Relaxed surfaces of Sc3SiS2 (Immm)

Miller indices refer to the conventional cell with roughly a = 3.8 Å, b = 5.3 Å, c = 11.3 Å. A slab's termination, or an adsorbate's site, needn't be the most stable one. Unless it was free, the lattice is the bulk crystal's, which may come from another functional.

A (010) slab (6 S, 9 Sc and 3 Si atoms), relaxed in RPBE:
18
Lattice="3.7804 0 0 0 11.4295 0 0 0 20.2547" pbc="T T F"
S 1.89 1.873 7.343
Si 1.89 5.715 7.315
S 1.89 9.557 7.343
Sc 0 0 7.596
Sc 0 3.817 7.584
Sc 0 7.612 7.584
Si 0 0 10.127
Sc 1.89 1.875 10.127
S 0 3.793 10.127
Sc 1.89 5.715 10.127
S 0 7.637 10.127
Sc 1.89 9.555 10.127
Sc 0 0 12.659
Sc 0 3.817 12.671
Sc 0 7.612 12.671
S 1.89 1.873 12.912
Si 1.89 5.715 12.939
S 1.89 9.557 12.912

A (010) slab with N added as an adsorbate (1 N, 12 S, 18 Sc and 6 Si atoms), relaxed in RPBE with the first 24 atoms held:
37
Lattice="7.5609 0 0 0 11.4295 0 0 0 20.2547" pbc="T T F"
S 1.89 1.873 6.093
S 5.671 1.873 6.093
Si 1.89 5.715 6.065
Si 5.671 5.715 6.065
S 1.89 9.557 6.093
S 5.671 9.557 6.093
Sc 0 0 6.346
Sc 3.78 0 6.346
Sc 0 3.817 6.334
Sc 3.78 3.817 6.334
Sc 0 7.612 6.334
Sc 3.78 7.612 6.334
Si 0 0 8.877
Si 3.78 0 8.877
Sc 1.89 1.875 8.877
Sc 5.671 1.875 8.877
S 0 3.793 8.877
S 3.78 3.793 8.877
Sc 1.89 5.715 8.877
Sc 5.671 5.715 8.877
S 0 7.637 8.877
S 3.78 7.637 8.877
Sc 1.89 9.555 8.877
Sc 5.671 9.555 8.877
Sc 0 0 11.414
Sc 3.78 0 11.411
Sc 0 3.73 11.427
Sc 3.78 3.833 11.429
Sc 3.781 7.596 11.43
Sc 0 7.699 11.427
S 1.898 1.856 11.671
S 5.663 1.856 11.672
S 1.898 9.574 11.672
S 5.663 9.574 11.672
Si 1.846 5.715 11.783
Si 5.715 5.714 11.782
N 0 5.715 12.159

A (010) slab with N added as an adsorbate (1 N, 12 S, 18 Sc and 6 Si atoms), relaxed in RPBE with the first 24 atoms held:
37
Lattice="7.5609 0 0 0 11.4295 0 0 0 20.2547" pbc="T T F"
S 1.89 1.873 6.093
S 5.671 1.873 6.093
Si 1.89 5.715 6.065
Si 5.671 5.715 6.065
S 1.89 9.557 6.093
S 5.671 9.557 6.093
Sc 0 0 6.346
Sc 3.78 0 6.346
Sc 0 3.817 6.334
Sc 3.78 3.817 6.334
Sc 0 7.612 6.334
Sc 3.78 7.612 6.334
Si 0 0 8.877
Si 3.78 0 8.877
Sc 1.89 1.875 8.877
Sc 5.671 1.875 8.877
S 0 3.793 8.877
S 3.78 3.793 8.877
Sc 1.89 5.715 8.877
Sc 5.671 5.715 8.877
S 0 7.637 8.877
S 3.78 7.637 8.877
Sc 1.89 9.555 8.877
Sc 5.671 9.555 8.877
Sc 3.843 7.721 11.409
Sc 7.498 7.721 11.409
Sc 3.799 11.422 11.407
Sc 7.542 11.422 11.407
S 1.89 1.674 11.539
Sc 0.129 3.85 11.575
Sc 3.652 3.85 11.575
S 1.89 9.569 11.625
S 5.671 1.882 11.673
Si 5.671 5.755 11.706
S 5.671 9.59 11.698
Si 1.89 5.959 11.805
N 1.89 4.357 12.488

A (103) slab (6 S, 9 Sc and 3 Si atoms), relaxed in RPBE:
18
Lattice="5.3547 0 0 -2.6773 8.0508 0 0 0 20.2987" pbc="T T F"
Si 0 2.759 7.238
S 2.677 0.009 7.384
S 2.677 5.428 7.466
Sc 0 0.069 7.574
Sc 2.677 2.739 7.586
Sc 0 5.387 7.647
Si 0 0.062 10.149
Sc 2.677 0.062 10.149
Sc 0 2.719 10.094
S 2.677 2.766 10.132
S 0 5.41 10.166
Sc 2.677 5.457 10.205
Sc 0 0.056 12.725
Sc 2.677 2.788 12.651
Sc 0 5.436 12.712
S 0 2.748 12.833
S 2.677 0.116 12.915
Si 2.677 5.416 13.061

A (103) slab with N added as an adsorbate (1 N, 6 S, 9 Sc and 3 Si atoms), relaxed in RPBE with the first 12 atoms held:
19
Lattice="5.3547 0 0 -2.6773 8.0508 0 0 0 20.2987" pbc="T T F"
Si 0 2.759 5.988
S 2.677 0.009 6.134
S 2.677 5.428 6.216
Sc 0 0.069 6.324
Sc 2.677 2.739 6.336
Sc 0 5.387 6.397
Sc 0 2.719 8.844
Si 0 0.062 8.899
Sc 2.677 0.062 8.899
S 2.677 2.766 8.882
S 0 5.41 8.916
Sc 2.677 5.457 8.955
Sc -0.021 0.162 11.464
S -0.158 2.709 11.46
S 2.673 0.152 11.614
Sc 2.548 2.923 11.567
Sc 0.286 5.382 11.626
Si 2.921 5.587 11.873
N 1.822 4.45 12.656

A (103) slab (10 S, 15 Sc and 5 Si atoms), relaxed in r2SCAN:
30
Lattice="5.302 0 0 -2.651 7.9671 0 0 0 25.5485" pbc="T T F"
Si 0 2.716 7.254
S 2.651 5.362 7.445
S 0 7.966 7.429
Sc 0 0.05 7.6
Sc 2.651 2.697 7.585
Sc 0 5.316 7.639
Sc 2.651 0.051 10.147
Sc 0 2.678 10.079
S 2.651 2.712 10.123
S 0 5.34 10.143
Sc 2.651 5.369 10.143
Si 0 0.05 10.152
S 0 2.728 12.741
Sc 0 0.082 12.787
S 2.651 0.085 12.807
Sc 2.651 2.731 12.762
Sc 0 5.39 12.774
Si 2.651 5.39 12.774
S 0 0.101 15.426
Sc 0 2.762 15.402
Si 2.651 2.763 15.396
S 0 5.44 15.405
Sc 2.651 5.411 15.406
Sc 2.651 0.135 15.47
Sc 2.651 2.763 17.949
Sc 0 5.464 17.91
Sc 0 0.116 17.964
S 0 2.814 18.12
S 2.651 5.418 18.104
Si 2.651 0.097 18.295

A (010) slab (10 S, 15 Sc and 5 Si atoms), relaxed in r2SCAN:
30
Lattice="3.7418 0 0 0 11.3088 0 0 0 25.504" pbc="T T F"
Si 1.871 5.654 7.304
S 1.871 1.851 7.383
S 1.871 9.458 7.383
Sc 0 0 7.627
Sc 0 3.787 7.584
Sc 0 7.522 7.584
Si 0 0 10.138
Sc 1.871 1.866 10.13
S 0 3.762 10.111
Sc 1.871 5.654 10.087
S 0 7.547 10.111
Sc 1.871 9.443 10.13
Sc 0 0 12.752
S 1.871 1.889 12.752
Sc 0 3.787 12.752
Si 1.871 5.654 12.752
Sc 0 7.522 12.752
S 1.871 9.42 12.752
Si 0 0 15.366
Sc 1.871 1.866 15.374
S 0 3.762 15.393
Sc 1.871 5.654 15.417
S 0 7.547 15.393
Sc 1.871 9.443 15.374
Sc 0 0 17.876
Sc 0 3.787 17.92
Sc 0 7.522 17.92
S 1.871 1.851 18.121
S 1.871 9.458 18.121
Si 1.871 5.654 18.2

A (105) slab (12 S, 18 Sc and 6 Si atoms), relaxed in r2SCAN:
36
Lattice="5.302 0 0 -2.651 10.9306 0 0 0 25.8794" pbc="T T F"
S 0 6.626 7.399
Sc 2.651 6.761 7.577
Si 2.651 9.268 7.923
Sc 0 9.104 8.249
S 2.651 0.753 8.735
Sc 0 0.709 8.966
S 0 3.257 9.327
Sc 2.651 3.202 9.536
Sc 0 5.826 9.928
Si 2.651 5.837 9.979
Sc 2.651 8.422 10.646
S 0 8.431 10.707
Sc 2.651 0.08 11.332
S 0 0.048 11.369
Si 2.651 2.645 12.011
Sc 0 2.666 11.979
S 0 5.24 12.621
Sc 2.651 5.232 12.594
Sc 0 7.792 13.285
S 2.651 7.784 13.258
Si 0 10.379 13.869
Sc 2.651 10.357 13.9
S 0 2.046 14.51
Sc 2.651 2.013 14.547
Sc 0 4.601 15.234
S 2.651 4.593 15.173
Si 0 7.187 15.9
Sc 2.651 7.198 15.952
Sc 0 9.821 16.343
S 2.651 9.767 16.552
Sc 0 1.384 16.913
S 2.651 1.341 17.145
Sc 2.651 3.92 17.63
Si 0 3.756 17.957
Sc 0 6.263 18.302
S 2.651 6.398 18.48
